Relaxed structures from a DFT study of one Ti atom on free-standing monolayer 1H-MoS2 with one Mo vacancy

They can include metastable forms and reference structures, such as a clean host or a free molecule. Learned potentials proposed many of the starting structures, and made any amorphous part.

A slab (Mo26S54Ti, net moment 2 μB), relaxed in r2SCAN+rVV10:
81
Lattice="14.2758 8.2421 0 -14.2758 8.2421 0 0 0 17" pbc="T T F"
S 3.171 1.831 6.944
S -7.916 4.571 6.941
S -4.753 4.578 6.942
S -1.588 4.613 6.942
S 1.59 4.603 6.945
S 4.75 4.579 6.944
S 7.912 4.569 6.941
S -9.495 7.319 6.944
S -6.337 7.32 6.94
S -3.173 7.336 6.941
S 0 7.344 6.942
S 3.17 7.337 6.94
S 6.332 7.321 6.941
S 9.482 7.311 6.94
S -7.936 10.067 6.944
S -4.77 10.066 6.941
S -1.588 10.079 6.944
S 1.587 10.08 6.943
S 4.766 10.069 6.941
S 7.934 10.07 6.943
S -3.205 12.799 6.94
S 3.202 12.802 6.941
S -3.165 1.826 6.952
S -0.004 1.868 6.966
S 12.659 7.308 6.974
S -0.001 12.832 6.954
S 1.615 15.547 6.966
Ti 0.014 0.009 8.502
Mo -4.752 2.745 8.5
Mo 4.752 2.744 8.5
Mo -1.587 2.796 8.5
Mo 1.598 2.773 8.501
Mo -9.497 5.485 8.5
Mo -6.336 5.49 8.499
Mo -3.176 5.509 8.5
Mo 0.001 5.518 8.5
Mo 3.173 5.512 8.5
Mo 6.334 5.49 8.5
Mo 9.494 5.482 8.5
Mo -11.074 8.24 8.5
Mo -7.916 8.234 8.5
Mo -4.76 8.24 8.5
Mo 4.756 8.242 8.5
Mo 7.913 8.237 8.5
Mo 11.053 8.22 8.5
Mo -1.587 8.252 8.5
Mo 1.587 8.253 8.5
Mo -6.355 10.983 8.5
Mo -3.186 10.977 8.5
Mo 0 10.997 8.5
Mo 3.182 10.98 8.5
Mo 6.352 10.984 8.5
Mo -1.635 13.705 8.5
Mo 1.631 13.711 8.5
S -3.165 1.826 10.048
S -0.004 1.869 10.036
S 12.658 7.308 10.028
S -0.001 12.832 10.047
S 1.616 15.547 10.035
S 3.171 1.831 10.057
S -7.916 4.571 10.058
S -4.753 4.578 10.057
S -1.589 4.613 10.058
S 1.59 4.603 10.056
S 4.75 4.579 10.056
S 7.912 4.569 10.058
S -9.494 7.319 10.055
S -6.337 7.32 10.059
S -3.173 7.336 10.058
S 0 7.344 10.059
S 3.17 7.337 10.06
S 6.333 7.321 10.058
S 9.482 7.311 10.06
S -7.936 10.067 10.056
S -4.77 10.066 10.058
S -1.588 10.079 10.057
S 1.587 10.08 10.058
S 4.767 10.069 10.058
S 7.934 10.07 10.056
S -3.205 12.798 10.06
S 3.203 12.802 10.059
